Relaxed structures from a DFT study of an O vacancy in a stack of amorphous Al2O3 between TiN(001) electrodes with 5.2 more O per nm²

They can include metastable forms and reference structures, such as a clean host or a free molecule. Learned potentials proposed many of the starting structures, and made any amorphous part.

A periodic cell (Al68N65O114Ti65), relaxed in HSE06:
312
Lattice="10.79 0 0 0 10.79 0 0.1492 -0.0123 27.499" pbc="T T T"
Ti 8.812 4.109 0.039
N 0.959 0.523 0.146
N 0.151 4.594 0.148
Ti 2.285 5.009 0.1
N 4.306 5.442 0.131
Ti 10.611 6.82 0.126
Ti 8.058 8.485 0.087
N 5.136 1.301 0.17
N 9.291 2.165 0.151
N 2.656 2.962 0.167
N 6.804 3.806 0.166
N 8.454 6.345 0.151
N 5.919 7.927 0.216
N 10.105 8.815 0.206
N 3.471 9.601 0.222
N 7.618 10.44 0.167
N 1.813 7.134 0.267
N 8.862 4.221 2.146
N 9.692 0.085 2.192
Ti 0.937 0.498 2.245
N 3.063 0.902 2.214
Ti 5.161 1.359 2.223
N 7.206 1.725 2.207
Ti 9.268 2.096 2.247
N 0.571 2.562 2.197
N 4.718 3.373 2.222
Ti 6.742 3.804 2.232
Ti 0.155 4.58 2.241
N 2.235 5.034 2.204
N 6.37 5.882 2.163
Ti 8.402 6.32 2.224
N 10.528 6.717 2.207
N 3.882 7.534 2.235
Ti 5.872 7.924 2.246
N 8.028 8.383 2.186
N 1.406 9.223 2.214
N 5.542 10.027 2.225
Ti 2.697 2.926 2.252
Ti 4.346 5.414 2.269
Ti 1.883 7.167 2.283
Ti 10.157 8.873 2.28
Ti 3.43 9.654 2.255
Ti 7.659 10.453 2.258
Ti 9.681 0.105 4.332
N 0.989 0.49 4.33
N 5.133 1.31 4.32
Ti 7.187 1.702 4.34
N 9.289 2.144 4.321
N 2.646 2.973 4.323
N 6.796 3.796 4.331
Ti 8.921 4.212 4.317
N 0.155 4.635 4.317
Ti 2.175 5.06 4.324
N 4.302 5.463 4.347
Ti 6.405 5.885 4.316
N 8.457 6.295 4.315
Ti 10.514 6.658 4.3
N 1.807 7.125 4.347
N 5.97 7.955 4.327
Ti 8.014 8.396 4.308
N 10.106 8.79 4.344
Ti 1.405 9.174 4.334
N 3.474 9.605 4.333
Ti 5.553 10.03 4.338
N 7.625 10.456 4.335
Ti 3.094 0.873 4.356
Ti 0.592 2.611 4.35
Ti 4.697 3.369 4.37
Ti 3.906 7.565 4.371
Ti 0.94 0.433 6.417
Ti 5.177 1.336 6.404
Ti 9.278 2.106 6.407
Ti 2.667 2.952 6.4
Ti 6.779 3.835 6.441
Ti 0.15 4.672 6.386
Ti 4.324 5.434 6.447
Ti 8.456 6.348 6.402
N 10.52 6.713 6.436
Ti 1.79 7.15 6.436
Ti 5.962 7.924 6.395
Ti 10.137 8.798 6.444
Ti 3.428 9.628 6.401
N 5.556 10.022 6.445
Ti 7.691 10.41 6.406
N 9.703 0.065 6.468
N 3.06 0.892 6.479
N 7.224 1.716 6.467
N 0.573 2.562 6.473
N 4.722 3.376 6.497
N 8.882 4.226 6.465
N 2.219 5.045 6.473
N 6.395 5.891 6.475
N 3.891 7.539 6.489
N 8.038 8.377 6.477
N 1.397 9.197 6.474
N 9.311 2.143 8.446
N 1.014 0.478 8.474
N 5.137 1.308 8.461
N 2.654 2.95 8.477
N 6.819 3.792 8.474
N 0.137 4.667 8.538
N 4.319 5.47 8.483
N 8.44 6.33 8.47
N 1.782 7.115 8.455
N 5.996 7.946 8.479
N 10.095 8.799 8.506
N 3.475 9.599 8.46
N 7.648 10.448 8.507
Ti 3.064 0.849 8.65
Ti 0.613 2.562 8.63
Ti 4.644 3.31 8.627
Ti 8.936 4.19 8.606
Ti 3.928 7.581 8.621
Ti 7.23 1.657 8.668
Ti 2.147 5.09 8.705
Ti 6.476 5.947 8.662
Ti 5.542 10.008 8.71
Ti 7.996 8.455 8.817
Ti 1.412 9.161 8.781
Ti 9.762 0.093 8.871
Ti 10.419 6.75 8.927
O 7.227 1.908 10.441
O 0.585 2.598 10.541
O 4.858 3.586 10.456
O 8.667 4.127 10.486
O 2.513 5.143 10.467
O 6.29 5.587 10.451
O 3.929 7.291 10.48
O 1.593 8.984 10.473
O 5.492 9.891 10.479
O 9.903 0.135 10.566
O 3.15 0.917 10.565
O 10.113 6.9 10.632
Al 6.782 3.773 10.746
Al 4.413 5.505 10.719
O 7.931 8.589 10.774
Al 10.027 3.458 11.43
Al 2.673 8.091 11.517
Al 1.976 1.888 11.552
Al 4.422 0.143 11.681
Al 9.265 7.948 11.801
Al 6.884 9.588 11.937
O 2.693 3.321 12.235
Al 1.974 4.983 12.233
O 6.096 0.328 12.347
Al 7.368 1.555 12.271
O 3.614 9.386 12.31
Al 10.192 0.05 12.356
O 9.129 2.234 12.362
O 6.417 3.144 12.433
O 0.198 4.56 12.386
O 4.433 5.219 12.47
O 1.981 6.805 12.492
O 10.491 9.05 12.503
O 1.096 0.827 12.626
Al 4.531 3.308 12.65
O 8.337 10.552 12.727
O 4.16 1.46 12.924
O 6.069 8.528 13.171
O 8.629 7.717 13.469
Al 4.425 8.749 13.742
Al 9.371 2.436 14.133
Al 10.422 8.303 14.127
O 10.088 0.65 14.178
O 9.004 4.218 14.235
Al 10.813 4.625 14.249
O 1.956 4.938 14.205
Al 4.824 5.615 14.284
O 3.844 7.183 14.288
Al 1.011 1.215 14.442
O 4.411 3.828 14.443
O 6.564 6.068 14.443
O 10.796 6.534 14.436
Al 2.002 6.836 14.367
O 0.278 2.844 14.509
Al 7.102 7.899 14.531
O 1.453 8.552 14.54
Al 4.13 1.016 14.645
O 7.9 1.598 14.728
Al 8.607 10.591 14.675
O 2.628 1.882 14.836
O 3.883 10.033 14.872
Al 2.765 3.57 15.056
Al 7.836 5.086 15.203
O 7.223 9.716 15.215
O 9.707 9.234 15.429
Al 2.335 9.558 15.638
O 1.337 0.149 15.863
O 5.256 1.452 15.915
Al 6.82 2.208 15.949
O 7.023 3.909 16.2
O 8.711 6.289 16.209
Al 10.554 6.359 16.201
O 6.223 7.909 16.232
O 10.672 4.652 16.285
O 4.405 5.659 16.301
O 1.778 6.576 16.25
O 2.253 3.793 16.788
Al 7.039 9.479 16.986
Al 2.876 5.408 17.082
Al 5.543 6.628 17.183
O 2.772 8.835 17.21
Al 9.737 9.332 17.233
O 8.642 0.01 17.319
Al 0.522 3.542 17.435
O 10.602 7.606 17.421
O 10.737 1.894 17.476
Al 1.3 0.685 17.609
O 7.034 1.874 17.703
O 3.244 0.949 17.761
Al 5.083 1.503 17.818
Al 8.315 6.711 17.893
Al 1.559 7.622 17.855
O 8.222 8.452 17.887
O 0.417 9.955 18.005
O 5.672 10.136 17.996
Al 6.842 3.811 18.134
O 6.819 5.785 18.075
O 5.016 3.3 18.18
Al 4.184 9.164 18.212
Al 8.884 1.598 18.268
O 8.736 3.518 18.358
O 4.763 7.51 18.508
O 2.327 6.115 18.569
O 0.405 3.926 19.233
O 9.344 6.217 19.337
O 1.451 0.753 19.494
Al 3.196 1.043 19.555
Al 9.478 4.416 19.649
O 1.189 8.025 19.591
O 5.014 1.208 19.697
Al 0.8 9.876 19.771
O 3.686 9.879 19.765
O 6.666 3.84 19.926
Al 4.832 3.499 20.035
O 9.171 1.262 20.087
O 4.384 5.318 20.059
Al 10.341 7.537 20.096
O 3.076 2.77 20.188
Al 2.849 6.155 20.247
Al 5.25 6.927 20.184
O 9.889 9.287 20.199
Al 5.597 10.329 20.227
O 6.147 8.55 20.45
Al 1.516 3.44 20.562
O 3.642 7.52 21.08
Al 8.776 10.422 21.077
O 7.044 0.169 21.216
O 1.77 5.123 21.187
O 8.997 3.957 21.31
O 6.569 6.259 21.327
O 1.593 9.876 21.408
Al 6.849 4.426 21.547
Al 3.302 9.235 21.555
Al 9.635 2.188 21.659
O 10.575 6.877 21.742
O 0.58 2.687 21.86
O 5.335 3.451 21.921
Al 6.941 7.905 21.875
O 4.791 10.183 21.915
O 8.453 8.726 22.152
O 9.844 0.385 22.341
Al 0.894 5.748 22.549
Al 5.965 0.443 22.678
Al 0.639 10.494 22.765
Al 9.707 7.826 22.985
O 7.279 4.654 23.287
O 9.002 2.495 23.411
O 4.67 1.414 23.474
Al 4.502 3.351 23.523
O 0.22 8.903 23.531
O 2.975 9.458 23.46
O 1.621 0.979 23.55
Al 1.241 2.773 23.631
O 2.744 3.67 23.56
O 1.974 6.689 23.588
O 6.38 7.765 23.569
Al 8.992 4.346 23.66
O 10.91 4.563 23.652
O 4.704 5.283 23.811
O 8.991 6.445 23.801
O 7.263 10.67 23.825
Al 3.271 0.386 23.992
Al 6.284 5.973 23.991
Al 1.82 8.355 24.211
Al 8.517 1.088 24.419
Al 3.191 5.728 24.531
Al 6.936 9.08 24.667
O 4.846 3.323 25.448
O 9.681 0.26 25.486
O 0.681 2.874 25.484
Al 0.303 4.75 25.545
O 3.75 7.189 25.537
O 7.458 1.801 25.647
O 9.179 4.509 25.574
Al 8.724 6.459 25.578
O 3.237 0.727 25.694
O 6.885 6.004 25.656
O 8.208 8.295 25.658
O 5.666 9.703 25.682
O 2.097 5.083 25.76
O 10.602 6.538 25.811
O 1.589 9.029 25.774
Ti 4.872 3.35 27.134
Ti 9.844 0.106 27.222
Ti 3.961 7.492 27.243
Ti 7.322 1.684 27.349
Ti 0.746 2.509 27.298
Ti 3.225 0.885 27.385
Ti 5.628 9.963 27.403
Ti 6.469 5.913 27.488
Ti 1.556 9.238 27.465
